Relaxed point defects in PtCO3 (P21/m)

Each is one defect in a periodic cell, named by the atoms that it adds and removes. Nearby atoms may have rearranged, and its site needn't be the most stable one. Unless it was free, the lattice is the bulk crystal's, which may come from another functional.

O in place of one C atom (C15O49Pt16, charge -2), loosely relaxed in r2SCAN+rVV10:
80
Lattice="8.595 -6.2364 -0.1524 -8.595 -6.2364 0.1524 1.3951 -6.2364 -8.918" pbc="T T T"
Pt 5.801 -12.53 -8.873
Pt -2.797 -15.536 -8.721
O 4.036 -15.964 -8.046
O 2.099 -14.01 -7.865
O -4.558 -12.095 -7.889
O 2.1 -7.814 -7.866
O -2.187 -13.914 -7.68
O -2.181 -7.915 -7.68
O 8.691 -12.05 -7.646
O 0.094 -16.007 -7.493
O 0.078 -12.052 -7.484
O 0.077 -9.772 -7.484
O 4.469 -12.061 -7.439
O 4.465 -9.767 -7.441
O -4.383 -10.909 -7.121
C 8.697 -10.91 -7.092
C 0.07 -10.912 -6.931
C 4.48 -10.914 -6.893
C 2.038 -14.017 -6.526
C 2.039 -7.809 -6.526
C -2.363 -13.878 -6.348
C -2.364 -7.953 -6.348
O 2.034 -15.157 -5.983
O 2.05 -12.875 -5.962
O 2.054 -8.949 -5.96
O 2.03 -6.668 -5.986
O -2.622 -12.748 -5.855
O -2.624 -9.082 -5.857
O 6.42 -8.759 -5.908
O -2.18 -6.834 -5.757
O -0.009 -10.912 -5.588
O 4.431 -10.914 -5.563
O 0.022 -4.675 -5.598
O -4.695 -10.916 -4.927
Pt 0.711 -12.477 -4.502
Pt 0.72 -9.356 -4.499
Pt 5.103 -9.313 -4.489
Pt 0.738 -6.234 -4.509
Pt -7.845 -9.365 -4.35
Pt -3.494 -6.278 -4.337
Pt 4.858 -6.156 -4.344
Pt -3.747 -9.431 -4.196
O 1.444 -14.037 -3.408
O 1.442 -7.787 -3.409
O 5.793 -7.791 -3.366
O -2.809 -7.803 -3.216
O 3.722 -12.06 -3.117
O 3.721 -9.767 -3.119
O -0.614 -12.052 -3.04
O -0.619 -9.771 -3.044
O -0.579 -5.814 -3.043
O -0.582 -3.536 -3.045
O 3.647 -5.835 -2.777
C 3.713 -10.913 -2.565
O -4.951 -9.763 -2.627
C -0.618 -10.911 -2.485
C -0.591 -4.674 -2.487
C 3.675 -4.68 -2.262
C 1.337 -7.791 -2.067
C 5.755 -7.846 -2.032
C -7.256 -7.799 -1.914
C -2.844 -7.748 -1.882
O 5.81 -8.982 -1.483
O 1.315 -8.934 -1.528
O 1.329 -6.655 -1.501
O 1.331 -2.698 -1.5
O -7.278 -6.655 -1.376
O 5.726 -6.709 -1.441
O -2.869 -8.885 -1.289
O -2.789 -6.611 -1.334
O -0.684 -4.675 -1.151
O -0.691 -10.911 -1.145
O -4.988 -4.676 -1.103
O 3.713 -4.68 -0.923
Pt 4.263 -9.359 -0.131
Pt 0.011 -12.477 -0.046
Pt 0.013 -9.351 -0.043
Pt -4.331 -6.228 0.022
Pt 0.008 -6.227 -0.039
Pt 0.003 -3.12 -0.041

O in place of one C atom (C15O49Pt16, charge -1, atomic moments summing to 0.9 μB), loosely relaxed in r2SCAN+rVV10:
80
Lattice="8.595 -6.2364 -0.1524 -8.595 -6.2364 0.1524 1.3951 -6.2364 -8.918" pbc="T T T"
Pt 5.792 -12.524 -8.888
Pt -2.802 -15.544 -8.734
O 4.035 -15.952 -8.019
O 2.089 -14.012 -7.859
O -4.559 -12.114 -7.866
O 2.087 -7.812 -7.86
O -2.191 -13.925 -7.689
O -2.19 -7.906 -7.69
O 8.691 -12.051 -7.638
O 0.093 -16.007 -7.486
O 0.084 -12.051 -7.479
O 4.462 -12.06 -7.451
O 0.082 -9.772 -7.48
O 4.458 -9.767 -7.453
O -4.644 -10.915 -7.122
C 8.695 -10.911 -7.085
C 0.08 -10.911 -6.925
C 4.472 -10.913 -6.905
C 2.03 -14.016 -6.519
C 2.029 -7.809 -6.52
C -2.336 -13.9 -6.355
C -2.336 -7.931 -6.355
O 2.031 -15.156 -5.971
O 2.042 -12.875 -5.958
O 2.045 -8.95 -5.957
O 2.028 -6.668 -5.973
O -2.546 -12.759 -5.855
O -2.542 -9.072 -5.853
O 6.418 -8.784 -5.919
O -2.181 -6.809 -5.77
O 0.004 -10.911 -5.582
O 4.423 -10.913 -5.573
O 0.018 -4.675 -5.591
O -4.535 -10.916 -4.998
Pt 0.729 -15.589 -4.502
Pt 0.717 -12.472 -4.493
Pt 0.72 -9.355 -4.491
Pt 5.093 -9.323 -4.495
Pt 0.73 -6.234 -4.501
Pt 4.927 -6.169 -4.369
Pt -3.499 -6.266 -4.342
Pt -3.666 -9.429 -4.215
O 1.432 -14.039 -3.404
O 1.433 -7.786 -3.405
O 5.77 -7.804 -3.365
O -2.829 -7.79 -3.214
O 3.728 -12.059 -3.103
O 3.725 -9.77 -3.106
O -0.607 -12.051 -3.032
O -0.609 -9.77 -3.034
O -0.584 -5.815 -3.034
O -0.586 -3.536 -3.036
O 3.675 -5.828 -2.83
O -4.921 -9.766 -2.678
C 3.715 -10.914 -2.553
C -0.609 -10.91 -2.477
C -0.591 -4.675 -2.478
C 3.702 -4.678 -2.298
C 1.333 -7.788 -2.062
C 5.728 -7.848 -2.029
C -7.263 -7.802 -1.909
C -2.869 -7.746 -1.878
O 5.766 -8.985 -1.477
O 1.314 -8.929 -1.518
O 1.328 -6.65 -1.5
O 1.329 -2.703 -1.497
O -7.285 -6.66 -1.367
O 5.713 -6.709 -1.449
O -2.881 -8.884 -1.296
O -2.831 -6.609 -1.325
O -0.689 -10.911 -1.137
O -4.993 -4.678 -1.085
O -0.679 -4.676 -1.14
O 3.717 -4.679 -0.962
Pt 4.266 -9.378 -0.108
Pt 0.007 -12.474 -0.04
Pt 0.007 -9.348 -0.04
Pt -4.323 -6.208 0.05
Pt 0.007 -6.229 -0.036
Pt 0.009 -3.126 -0.034

O in place of one Pt atom (C16O49Pt15, charge -2), loosely relaxed in r2SCAN+rVV10:
80
Lattice="8.595 -6.2364 -0.1524 -8.595 -6.2364 0.1524 1.3951 -6.2364 -8.918" pbc="T T T"
Pt 5.649 -12.408 -8.959
Pt 5.698 -15.516 -8.944
Pt -2.918 -15.524 -8.798
Pt -2.861 -12.423 -8.789
O 2.006 -14.128 -7.857
O 6.346 -13.958 -7.848
O 1.847 -7.81 -7.778
O -2.178 -13.984 -7.686
O 8.43 -12.152 -7.687
O -0.026 -16.114 -7.499
O 0.071 -12.076 -7.497
O 4.328 -11.993 -7.492
O 0.022 -9.798 -7.515
O 4.345 -9.715 -7.49
O -4.211 -9.7 -7.319
O -4.078 -11.975 -7.238
C 8.556 -11.077 -7.148
C 0.045 -10.931 -6.948
C 4.336 -10.852 -6.934
C -4.187 -10.832 -6.741
C 1.956 -14.114 -6.523
C 1.939 -7.88 -6.514
C -2.298 -7.72 -6.359
C -2.276 -13.998 -6.347
O 1.984 -15.252 -5.958
O 1.962 -12.972 -5.964
O 6.283 -8.911 -5.962
O 2.011 -9.028 -5.908
O 2.059 -6.741 -5.893
O -2.251 -12.873 -5.765
O -2.266 -8.856 -5.791
O -2.32 -6.577 -5.814
O -0.062 -10.934 -5.612
O 4.261 -10.856 -5.592
O 0.008 -4.797 -5.593
O -4.321 -10.82 -5.397
Pt 9.218 -9.453 -4.687
Pt 0.596 -12.519 -4.522
Pt 4.987 -12.405 -4.49
Pt 0.67 -9.422 -4.474
Pt 4.968 -9.307 -4.489
Pt 0.702 -6.325 -4.49
Pt -3.605 -12.4 -4.331
Pt -3.599 -9.264 -4.329
O 1.245 -14.104 -3.464
O 1.396 -7.887 -3.364
O 5.668 -7.745 -3.403
O -2.876 -7.718 -3.24
O -0.718 -12.098 -3.063
O 3.69 -11.983 -3.014
O -0.676 -9.816 -3.033
O 3.653 -9.704 -3.02
O -0.623 -5.887 -3.006
O 3.642 -5.73 -3.045
O -0.681 -3.611 -3.047
O -4.929 -9.687 -2.874
C 3.701 -10.842 -2.457
C -0.623 -4.742 -2.463
C 3.65 -4.596 -2.479
C -0.679 -10.961 -2.432
C 5.594 -7.734 -2.059
C 1.303 -7.904 -2.028
C -7.275 -7.819 -1.985
C -2.955 -7.725 -1.896
O -7.149 -6.597 -1.582
O 1.276 -9.039 -1.474
O 5.625 -8.871 -1.494
O 1.332 -6.758 -1.466
O 5.552 -6.593 -1.521
O 1.36 -2.644 -1.459
O -2.984 -8.864 -1.343
O -2.938 -6.586 -1.341
O -0.743 -11.016 -1.152
O -0.628 -4.711 -1.13
O 3.564 -4.603 -1.14
O -4.894 -4.608 -0.974
O -6.74 -6.464 -0.238
Pt -0.089 -9.499 -0.033
Pt -0.008 -6.302 -0.032
Pt -0.033 -3.076 -0.026

O in place of one Pt atom (C16O49Pt15, charge -1, atomic moments summing to 0.9 μB), loosely relaxed in r2SCAN+rVV10:
80
Lattice="8.595 -6.2364 -0.1524 -8.595 -6.2364 0.1524 1.3951 -6.2364 -8.918" pbc="T T T"
Pt 5.691 -15.508 -8.934
Pt 5.665 -12.409 -8.948
Pt -2.914 -15.531 -8.794
Pt -2.899 -12.383 -8.783
O 2.005 -14.119 -7.864
O 6.362 -13.958 -7.836
O 1.873 -7.822 -7.827
O -2.222 -13.97 -7.692
O 8.427 -12.137 -7.693
O -0.027 -16.096 -7.509
O 0.022 -12.083 -7.518
O 4.335 -11.991 -7.487
O 0.007 -9.802 -7.513
O 4.35 -9.711 -7.489
O -4.219 -9.679 -7.302
O -4.086 -11.953 -7.227
C 8.553 -11.059 -7.16
C 0.033 -10.942 -6.955
C 4.339 -10.85 -6.932
C -4.192 -10.804 -6.721
C 1.953 -14.104 -6.532
C 1.934 -7.864 -6.548
C -2.288 -13.982 -6.344
C -2.301 -7.718 -6.346
O 1.985 -15.24 -5.963
O 1.955 -12.956 -5.985
O 6.285 -8.896 -5.965
O 1.984 -9.007 -5.943
O 2.039 -6.72 -5.946
O -2.252 -12.854 -5.77
O -2.274 -8.854 -5.779
O -2.331 -6.573 -5.806
O -0.036 -10.944 -5.617
O 4.256 -10.847 -5.589
O 0.003 -4.783 -5.602
O -4.321 -10.813 -5.386
Pt 9.227 -9.458 -4.698
Pt 0.634 -12.508 -4.518
Pt 4.968 -12.4 -4.491
Pt 0.671 -9.415 -4.482
Pt 4.964 -9.286 -4.495
Pt 0.703 -6.313 -4.508
Pt -3.608 -12.402 -4.33
Pt -3.604 -9.262 -4.313
O 1.241 -14.112 -3.432
O 1.389 -7.873 -3.375
O 5.678 -7.738 -3.398
O -2.898 -7.706 -3.233
O -0.674 -3.613 -3.054
O -0.647 -12.119 -3.024
O 3.673 -11.962 -3.01
O -0.662 -9.832 -3.038
O 3.656 -9.681 -3.017
O -0.619 -5.891 -3.023
O 3.655 -5.733 -3.035
O -4.935 -9.687 -2.862
C 3.676 -10.818 -2.463
C -0.631 -4.748 -2.478
C 3.658 -4.599 -2.47
C -0.642 -10.965 -2.42
C 5.597 -7.73 -2.054
C -7.243 -7.899 -1.982
C 1.296 -7.888 -2.037
C -2.986 -7.719 -1.898
O 1.276 -9.024 -1.482
O 5.613 -8.871 -1.492
O -7.057 -6.675 -1.489
O 1.319 -6.742 -1.475
O 5.566 -6.591 -1.512
O 1.345 -2.722 -1.479
O -2.994 -8.854 -1.343
O -2.998 -6.572 -1.343
O -0.708 -11.012 -1.141
O -0.668 -4.724 -1.142
O 3.579 -4.609 -1.13
O -4.971 -4.581 -0.968
O -6.535 -6.726 -0.198
Pt -0.093 -9.472 -0.042
Pt -0.029 -6.306 -0.043
Pt -0.043 -3.116 -0.026

C in place of one O atom (C17O47Pt16, charge -2), loosely relaxed in r2SCAN+rVV10:
80
Lattice="8.595 -6.2364 -0.1524 -8.595 -6.2364 0.1524 1.3951 -6.2364 -8.918" pbc="T T T"
Pt 5.63 -15.605 -8.976
Pt 1.395 -15.592 -8.915
Pt 1.383 -9.356 -8.916
Pt 1.394 -6.233 -8.914
Pt -2.958 -12.473 -8.822
O 6.363 -14.031 -7.897
O 2.092 -14.026 -7.82
O 2.096 -7.798 -7.82
O -2.225 -14.047 -7.741
O 8.644 -12.051 -7.614
O 0.044 -16.008 -7.463
O -4.387 -12.071 -7.486
O 0.044 -12.051 -7.456
O 4.37 -12.058 -7.54
O -4.392 -9.775 -7.489
O 0.041 -9.771 -7.457
O 4.369 -9.78 -7.54
C 8.641 -10.911 -7.055
C 4.367 -10.919 -6.979
C -4.285 -10.922 -6.852
C 0.037 -10.911 -6.899
C 2.015 -14.028 -6.481
C 2.016 -7.797 -6.481
C -2.289 -14.057 -6.404
C -2.292 -7.783 -6.407
O 6.334 -8.965 -5.998
O 1.998 -15.167 -5.926
O -2.287 -12.922 -5.852
O 2.025 -12.887 -5.921
O -2.29 -8.918 -5.854
O 2.027 -8.938 -5.92
O 1.995 -6.658 -5.926
O -2.261 -6.639 -5.85
O -0.037 -10.911 -5.556
O 4.283 -10.919 -5.642
O -0.037 -4.675 -5.561
C -4.095 -10.92 -5.464
Pt 9.271 -9.348 -4.615
Pt 0.684 -12.474 -4.464
Pt 0.689 -9.354 -4.461
Pt 5.028 -9.381 -4.518
Pt 0.684 -6.229 -4.457
Pt -3.645 -12.446 -4.431
Pt -3.652 -9.392 -4.43
Pt -3.57 -6.229 -4.369
O 1.403 -14.035 -3.362
O 5.766 -7.877 -3.391
O 1.404 -7.791 -3.363
O -2.82 -7.727 -3.242
O 3.69 -12.061 -3.067
O 3.688 -9.78 -3.067
O 3.663 -5.821 -3.065
O -0.64 -12.052 -2.995
O -0.639 -9.772 -2.995
O -0.642 -5.815 -2.991
O -0.645 -3.536 -2.992
O -4.94 -9.778 -2.914
C 3.667 -10.92 -2.504
C 3.657 -4.681 -2.517
C -0.64 -10.912 -2.437
C -0.648 -4.675 -2.433
C 5.662 -7.872 -2.074
C 1.329 -7.792 -2.021
C -7.266 -7.798 -1.868
C -2.931 -7.733 -1.925
O 5.662 -8.989 -1.472
O 1.334 -8.931 -1.465
O 1.325 -6.652 -1.462
O 5.633 -6.709 -1.53
O 1.328 -2.701 -1.459
O -2.96 -8.894 -1.379
O -7.267 -6.657 -1.314
O -2.938 -6.614 -1.326
O 3.595 -4.682 -1.175
O -0.717 -10.912 -1.096
O -0.723 -4.675 -1.094
O -5.057 -4.685 -1.026
Pt 4.304 -6.246 -0.086
Pt -0.017 -6.237 -0.002
Pt -4.285 -9.359 0.069

Pt in place of one O atom (C16O47Pt17, charge +2), loosely relaxed in r2SCAN+rVV10:
80
Lattice="8.595 -6.2364 -0.1524 -8.595 -6.2364 0.1524 1.3951 -6.2364 -8.918" pbc="T T T"
Pt 5.675 -15.54 -8.976
Pt -2.851 -15.504 -8.815
Pt -2.929 -12.436 -8.822
O 6.387 -13.968 -7.903
O 2.069 -14.082 -7.845
O 2.128 -7.984 -7.827
O -2.158 -13.964 -7.711
O 8.721 -12.164 -7.606
O 0.058 -16.113 -7.481
O 0.059 -12.146 -7.472
O 4.359 -12.003 -7.541
O 0.049 -9.868 -7.488
O 4.416 -9.72 -7.506
Pt -4.918 -12.352 -7.31
O -4.235 -9.584 -7.312
C 8.685 -11.005 -7.065
C 4.384 -10.873 -6.969
C 0.038 -11.005 -6.919
C -4.346 -10.672 -6.702
C 1.999 -14.085 -6.503
C 1.973 -8.018 -6.469
C -2.287 -13.965 -6.376
C -2.247 -7.7 -6.406
O 2.009 -15.232 -5.956
O 1.998 -12.947 -5.942
O -2.371 -12.801 -5.86
O 1.937 -9.142 -5.935
O 6.33 -8.853 -5.949
O 2.008 -6.861 -5.923
O -2.266 -6.546 -5.876
O -2.194 -8.822 -5.813
O -0.075 -11.011 -5.576
O 4.292 -10.892 -5.627
O 0.02 -4.769 -5.577
O -4.191 -10.687 -5.38
Pt 0.671 -12.561 -4.483
Pt 4.965 -9.324 -4.531
Pt 0.68 -6.339 -4.476
Pt 0.686 -3.186 -4.502
Pt -3.654 -12.364 -4.372
Pt 0.635 -9.484 -4.445
Pt -3.54 -6.181 -4.356
Pt -3.471 -9.189 -4.295
O 1.397 -14.118 -3.395
O 1.348 -7.903 -3.375
O 5.58 -7.74 -3.446
O -2.734 -7.664 -3.217
O 3.644 -9.776 -3.078
O 3.661 -5.685 -3.053
O -0.634 -12.158 -2.986
O 3.763 -12.056 -3.012
O -0.665 -9.875 -2.965
O -0.618 -5.883 -3.033
O -0.644 -3.598 -3.041
O -4.824 -9.634 -2.866
C 3.688 -10.9 -2.491
C -0.641 -4.738 -2.49
C 3.715 -4.547 -2.487
C -0.63 -11.022 -2.426
C 5.563 -7.75 -2.102
C 1.297 -7.876 -2.032
C -7.286 -7.911 -1.91
C -2.84 -7.67 -1.866
O 5.574 -8.897 -1.551
O 1.319 -9.01 -1.461
O 1.299 -6.725 -1.496
O 5.618 -6.61 -1.541
O 1.303 -2.816 -1.51
O -2.897 -8.827 -1.334
O -7.288 -6.767 -1.349
O -2.802 -6.546 -1.302
O -0.667 -11.021 -1.075
O -0.752 -4.751 -1.146
O 3.631 -4.575 -1.148
O -5.017 -4.643 -0.997
Pt 4.297 -6.166 -0.079
Pt 0 -9.427 -0.003
Pt -0.03 -6.301 -0.036
Pt -0.024 -3.249 -0.047
Pt 0.025 -0.123 -0.008

Pt in place of one O atom (C16O47Pt17, charge +1, atomic moments summing to 1 μB), loosely relaxed in r2SCAN+rVV10:
80
Lattice="8.595 -6.2364 -0.1524 -8.595 -6.2364 0.1524 1.3951 -6.2364 -8.918" pbc="T T T"
Pt 5.677 -15.509 -8.967
Pt 5.688 -12.415 -8.99
Pt -2.867 -15.505 -8.825
Pt -2.934 -12.421 -8.83
O 6.405 -13.956 -7.882
O 2.076 -14.105 -7.843
O 2.115 -7.971 -7.837
O -2.183 -13.962 -7.718
O 8.699 -12.166 -7.608
O 0.057 -16.116 -7.477
O 0.07 -12.152 -7.47
O 4.365 -12 -7.53
O 0.048 -9.874 -7.492
O 4.402 -9.718 -7.515
Pt -4.936 -12.322 -7.364
O -4.222 -9.565 -7.294
C 8.672 -11.01 -7.064
C 4.382 -10.864 -6.965
C 0.045 -11.011 -6.922
C -4.332 -10.671 -6.71
C 2.002 -14.107 -6.501
C 1.973 -8.003 -6.481
C -2.291 -13.965 -6.384
C -2.238 -7.693 -6.386
O 2.008 -15.253 -5.952
O 6.327 -8.855 -5.957
O 2.001 -12.969 -5.942
O -2.354 -12.805 -5.857
O 1.942 -9.127 -5.944
O 2.005 -6.848 -5.934
O -2.267 -6.541 -5.856
O -2.178 -8.816 -5.797
O -0.062 -11.012 -5.579
O 4.292 -10.871 -5.624
O 0.005 -4.777 -5.577
O -4.159 -10.709 -5.391
Pt 0.669 -12.568 -4.486
Pt 5.041 -12.397 -4.501
Pt 0.643 -9.476 -4.452
Pt 4.965 -9.303 -4.528
Pt 0.686 -6.341 -4.475
Pt 0.688 -3.208 -4.495
Pt -3.624 -12.373 -4.363
Pt -3.47 -9.206 -4.297
O 1.388 -14.128 -3.399
O 1.363 -7.904 -3.377
O 5.61 -7.738 -3.432
O -2.778 -7.661 -3.218
O 3.644 -9.741 -3.07
O 3.673 -5.707 -3.051
O -0.641 -12.149 -3
O 3.745 -12.021 -3.012
O -0.663 -9.867 -2.978
O -0.609 -5.904 -3.022
O -0.645 -3.62 -3.036
O -4.829 -9.658 -2.871
C 3.686 -10.867 -2.484
C -0.633 -4.759 -2.479
C 3.717 -4.568 -2.486
C -0.641 -11.014 -2.441
C 5.581 -7.748 -2.09
C 1.303 -7.887 -2.033
C -7.299 -7.913 -1.915
C -2.858 -7.668 -1.868
O 1.306 -9.025 -1.472
O 5.588 -8.893 -1.539
O 1.314 -6.742 -1.488
O 5.633 -6.609 -1.526
O 1.302 -2.814 -1.509
O -7.319 -6.767 -1.358
O -2.9 -8.825 -1.335
O -2.809 -6.544 -1.303
O -0.697 -11.015 -1.089
O -0.73 -4.768 -1.138
O 3.63 -4.591 -1.149
O -5.006 -4.611 -0.992
Pt -0.006 -9.44 -0.007
Pt -0.008 -6.314 -0.026
Pt -0.021 -3.248 -0.049
Pt -0.008 -0.114 -0.023
